Relaxed structures: Ag5FCl4

In Ag5FCl4, every Ag atom was replaced by Na, Cu or Au. Each began in the structure of Ag5FCl4, and the atoms and the lattice relaxed within its symmetry.

Na5FCl4 (I4/mmm), unstable to distortion according to a learned potential, relaxed in PBEsol (Quantum ESPRESSO):
{"group": "I4/mmm", "cell": {"a": 9.068, "c": 5.396}, "sites": [["Cl", "8i", 0, 0.293, 0], ["F", "2b", 0, 0, 0.5], ["Na", "2a", 0, 0, 0], ["Na", "8j", 0, 0.2751, 0.5]]}

Cu5FCl4 (I4/mmm), unstable to distortion according to a learned potential, relaxed in PBEsol (Quantum ESPRESSO):
{"group": "I4/mmm", "cell": {"a": 8.073, "c": 4.786}, "sites": [["Cl", "8i", 0, 0.2916, 0], ["Cu", "2a", 0, 0, 0], ["Cu", "8j", 0, 0.2758, 0.5], ["F", "2b", 0, 0, 0.5]]}

Au5FCl4 (I4/mmm), unstable to distortion according to a learned potential, relaxed in PBEsol (Quantum ESPRESSO):
{"group": "I4/mmm", "cell": {"a": 11.213, "c": 4.359}, "sites": [["Au", "2a", 0, 0, 0], ["Au", "8j", 0, 0.2395, 0.5], ["Cl", "8i", 0, 0.3003, 0], ["F", "2b", 0, 0, 0.5]]}

Na5FCl4 (I4/mmm), held on the lattice of Ag5FCl4, relaxed in r2SCAN (VASP):
{"group": "I4/mmm", "cell": {"a": 8.997, "c": 5.265}, "sites": [["Cl", "8i", 0, 0.2925, 0], ["F", "2b", 0, 0, 0.5], ["Na", "2a", 0, 0, 0], ["Na", "8j", 0, 0.2741, 0.5]]}

Na5FCl4 (I4/mmm), held on the lattice of Ag5FCl4, relaxed in PBEsol (Quantum ESPRESSO):
{"group": "I4/mmm", "cell": {"a": 8.864, "c": 5.197}, "sites": [["Cl", "8i", 0, 0.2935, 0], ["F", "2b", 0, 0, 0.5], ["Na", "2a", 0, 0, 0], ["Na", "8j", 0, 0.2717, 0.5]]}
